Relaxed structures: amorphous SiO2/HfO2 with an oxide layer of 75% Ba and 25% Sm

Each slab has the added oxide between SiO2 below and HfO2 above. Learned potentials melted, quenched and relaxed it. DFT then relaxed only its middle, for up to 12 steps.

A slab (Ba6Hf24O105Si24Sm2), relaxed in r2SCAN:
161
Lattice="10.5 0 0 0 10.5 0 0 0 30" pbc="T T F"
O 4.651 5.591 5.446
O 7.371 4.934 5.474
O 1.428 1.684 5.722
O 9.384 2.866 5.716
O 2.756 3.813 5.683
O 6.246 7.569 5.661
O 9.777 0.232 5.986
Si 6.162 5.963 5.963
O 4.251 1.66 6.148
Si 10.389 1.69 6.29
O 6.855 2.518 6.326
Si 8.045 3.649 6.303
Si 3.29 5.213 6.265
O 2.093 6.323 6.277
O 6.211 10.37 6.287
Si 2.782 2.344 6.37
O 8.3 8.687 6.434
O 0.492 8.458 6.624
Si 6.706 8.83 6.607
Si 5.757 1.38 6.761
Si 9.676 9.382 6.87
Si 1.117 7.121 7.316
O 6.214 5.723 7.569
O 8.59 4.231 7.743
O 3.717 4.89 7.795
O 10.267 6.33 7.802
O 10.495 1.789 7.922
O 2.528 2.356 7.989
O 6.161 8.542 8.104
O 5.701 1.542 8.374
O 9.468 9.701 8.44
O 0.676 4.146 8.606
Si 9.78 4.975 8.568
Si 5.046 5.304 8.601
O 2.06 7.514 8.587
Si 1.121 2.605 8.763
O 1.374 9.849 9.349
O 4.015 9.115 9.383
O 5.504 4.063 9.483
O 4.742 6.622 9.468
Si 5.333 8.161 9.451
Si 2.476 8.689 9.613
Si 5.949 2.454 9.726
Si 10.317 9.536 9.783
O 9.282 5.505 10.03
O 1.164 2.215 10.325
O 7.426 2.364 10.25
O 10.094 8.05 10.392
O 1.227 5.879 10.8
O 9.999 0.165 10.912
O 4.808 2.17 10.883
Si 10.334 6.519 10.904
O 6.102 8.209 10.887
O 2.32 8.354 11.193
Ba 3.22 4.698 11.369
Si 0.619 1.228 11.53
Ba 8.551 3.729 11.964
O 1.91 0.362 12.062
O 9.834 6.377 12.428
Si 5.92 7.426 12.359
Si 4.988 2.053 12.517
O 4.821 6.298 12.464
Si 2.02 9.286 12.477
O 5.052 0.425 12.723
O 10.431 2.043 12.698
O 7.331 6.705 12.752
O 6.416 2.62 13.032
O 0.653 8.909 13.222
O 3.778 2.813 13.271
Ba 7.993 0.439 13.482
O 5.833 8.649 13.465
O 3.232 9.069 13.483
Si 8.728 6.636 13.588
Si 4.667 9.739 13.748
O 9.031 8.058 14.321
O 8.67 5.257 14.433
Si 10.455 8.83 14.705
Ba 5.819 4.48 14.841
Ba 1.912 2.077 15.087
O 10.111 10.329 15.205
O 4.564 10.364 15.204
O 8.665 2.366 15.359
O 0.855 8.013 15.721
O 7.308 10.475 16.094
Hf 9.203 4.152 16.15
O 0.582 4.883 16.338
O 3.819 4.421 16.581
O 5.65 7.146 16.566
Hf 5.47 0.529 16.819
Hf 9.054 0.815 16.769
O 5.82 2.465 16.926
O 7.423 4.391 16.887
O 9.005 6.651 16.903
O 0.086 2.244 17.033
Hf 0.464 6.653 17.124
O 3.479 1.274 17.386
Hf 4.276 6.205 17.486
Sm 7.475 8.046 17.663
O 2.424 6.899 17.794
Hf 4.042 3.051 18.129
O 9.307 9.694 18.089
O 5.71 9.78 18.317
O 8.22 1.572 18.533
Hf 7.141 3.282 18.514
O 9.217 4.135 18.55
O 5.455 4.669 18.508
O 2.253 3.696 18.75
Hf 0.402 3 18.907
Ba 2.221 9.693 19.052
O 0.134 6.559 19.184
O 5.47 2.044 19.418
O 4.399 6.886 19.432
O 7.497 6.727 19.611
O 0.35 1.28 19.732
Sm 2.247 5.705 20.019
Hf 9.378 10.434 20.02
Hf 9.145 5.575 20.071
Hf 5.695 0.167 20.156
Hf 5.719 5.686 20.248
O 7.401 4.248 20.472
O 0.326 4.304 20.594
O 0.257 9.248 20.614
O 4.093 9.702 20.621
O 7.471 9.781 20.559
O 4.07 4.471 20.675
O 2.212 0.301 22.267
O 5.706 0.299 22.261
O 9.215 0.302 22.259
O 2.212 5.549 22.263
O 5.709 5.55 22.263
O 9.213 5.553 22.261
O 2.21 3.027 22.457
O 5.707 3.029 22.452
O 9.209 3.03 22.454
O 2.212 8.276 22.455
O 5.708 8.278 22.459
O 9.212 8.282 22.455
Hf 0.459 4.147 22.747
Hf 3.958 4.148 22.748
Hf 7.458 4.147 22.746
Hf 0.463 9.398 22.748
Hf 7.46 9.396 22.746
Hf 3.959 9.397 22.752
Hf 2.209 1.563 23.849
Hf 5.708 1.562 23.842
Hf 9.209 1.561 23.841
Hf 2.21 6.812 23.846
Hf 5.709 6.811 23.847
Hf 9.211 6.814 23.843
O 0.46 0.273 24.218
O 3.961 0.274 24.221
O 7.46 0.272 24.212
O 0.46 5.524 24.215
O 3.959 5.522 24.218
O 7.461 5.523 24.215
O 0.457 2.714 24.272
O 3.959 2.715 24.274
O 7.456 2.712 24.268
O 0.46 7.965 24.273
O 3.958 7.964 24.279
O 7.46 7.963 24.272

A slab (Ba6Hf24O105Si24Sm2), relaxed in r2SCAN:
161
Lattice="10.5 0 0 0 10.5 0 0 0 30" pbc="T T F"
O 0.847 8.879 5.292
O 0.932 1.259 5.507
O 0.265 6.257 5.618
O 2.784 7.264 5.634
Si 1.23 7.497 6.062
Si 0.783 10.255 6.143
O 1.045 3.868 6.212
O 5.348 8.243 6.244
O 8.918 4.305 6.281
O 4.71 5.647 6.372
Si 10.377 4.962 6.525
Si 4.135 7.156 6.491
Si 1.398 2.364 6.636
O 9.794 10.191 6.739
O 8.168 1.87 6.862
O 2.973 2.084 6.938
O 4.761 0.127 7.028
O 6.418 3.913 7.059
Si 7.937 3.423 7.235
O 7.31 9.97 7.244
O 2.071 10.156 7.161
Si 5.804 9.42 7.312
Si 8.584 0.428 7.486
Si 3.33 0.616 7.567
Si 5.347 4.935 7.687
O 1.03 7.616 7.691
O 0.608 2.029 8.017
O 3.703 7.353 8.049
O 10.328 5.417 8.087
O 4.253 4.157 8.596
O 5.888 6.121 8.709
O 8.192 3.64 8.809
O 5.713 8.797 8.816
Si 0.256 6.779 8.856
O 9.165 0.664 9.008
Si 4.938 7.411 9.106
O 3.46 0.611 9.175
Si 0.235 1.057 9.281
O 9.739 7.794 9.595
O 0.699 10.016 9.594
O 1.289 6.253 10.028
Si 4.575 3.826 10.163
O 6.136 3.532 10.337
O 1.179 1.792 10.405
Si 7.798 3.514 10.406
Si 2.754 1.266 10.516
Si 10.355 9.002 10.537
O 4.475 7.495 10.647
O 3.684 2.605 10.698
O 8.503 4.848 11.055
O 4.159 4.993 11.167
O 8.091 2.242 11.313
O 9.183 9.613 11.435
O 0.974 8.37 11.534
Si 1.213 6.776 11.554
O 3.024 0.401 11.793
Ba 5.717 0.691 11.825
Si 4.185 6.427 11.838
O 10.459 6.16 12.373
O 2.629 6.596 12.388
Si 9.166 5.11 12.535
O 7.387 8.069 12.525
Si 8.448 9.261 12.861
O 5.279 6.558 13.004
O 9.777 3.838 13.243
O 7.618 0.011 13.364
O 7.912 5.727 13.412
Si 6.817 6.929 13.56
Ba 2.138 1.637 13.821
Sm 8.394 2.18 13.766
O 6.108 2.44 13.782
O 10.234 0.868 14.008
O 9.572 8.796 13.985
O 4.419 0.497 14.434
Ba 1.212 7.103 14.866
Si 10.187 10.055 14.925
Si 5.227 1.816 14.987
O 6.645 7.464 15.05
O 1.202 9.73 15.387
O 4.099 2.874 15.518
O 10.066 5.617 15.844
O 6.254 1.179 16.127
O 8.946 2.392 16.15
Ba 5.039 9.153 16.072
O 9.188 10.138 16.208
Hf 9.823 4.051 16.942
O 2.524 6.602 16.971
Sm 3.634 4.446 17.118
Ba 8.447 7.359 17.079
Hf 7.895 0.893 17.269
O 1.442 3.656 17.255
O 8.043 4.761 17.514
Ba 1.117 0.687 17.69
O 6.72 9.644 18.024
O 5.295 5.62 18.183
O 0.387 8.441 18.253
O 4.966 3.016 18.422
O 7.467 2.17 18.732
O 10.45 5.594 18.737
Hf 1.655 6.937 18.703
O 10.146 2.645 18.766
Hf 6.814 4.131 18.884
O 9.002 0.053 18.986
Hf 1.264 3.776 19.373
O 2.792 5.14 19.363
O 3.474 7.606 19.508
O 2.522 2.27 19.721
O 7.122 6.021 19.834
O 1.965 9.837 19.778
Hf 4.956 6.164 20.021
Hf 7.12 9.491 19.974
O 8.588 8.115 20.073
Hf 10.352 9.292 20.083
O 4.829 0.375 20.195
Hf 4.38 2.379 20.155
Hf 8.924 1.924 20.336
O 8.286 3.943 20.388
Hf 9.15 5.829 20.404
Hf 3.635 9.32 20.52
O 5.359 4.176 20.73
O 5.615 8.078 20.728
O 0.523 7.477 20.793
O 0.057 0.714 20.88
O 0.249 4.357 20.937
O 7.423 0.666 20.97
O 4.3 2.444 22.454
O 9.547 2.442 22.451
O 4.295 5.936 22.456
O 9.544 5.936 22.458
O 4.298 9.435 22.458
O 9.547 9.433 22.456
O 6.824 2.437 22.646
O 1.573 2.438 22.651
O 1.57 5.938 22.66
O 6.822 5.936 22.654
O 1.573 9.435 22.654
O 6.823 9.436 22.651
Hf 0.461 0.687 22.938
Hf 5.711 0.687 22.94
Hf 0.458 4.187 22.943
Hf 5.707 4.186 22.939
Hf 0.458 7.686 22.946
Hf 5.708 7.684 22.94
Hf 3.045 2.438 24.038
Hf 8.295 2.438 24.035
Hf 3.044 5.936 24.043
Hf 8.293 5.935 24.041
Hf 3.044 9.435 24.041
Hf 8.293 9.435 24.039
O 4.338 0.689 24.41
O 9.587 0.689 24.405
O 4.336 4.186 24.413
O 9.586 4.186 24.415
O 4.335 7.686 24.411
O 9.585 7.687 24.416
O 1.898 0.688 24.464
O 7.148 0.689 24.464
O 1.895 4.185 24.47
O 7.145 4.185 24.464
O 1.895 7.689 24.474
O 7.145 7.687 24.467
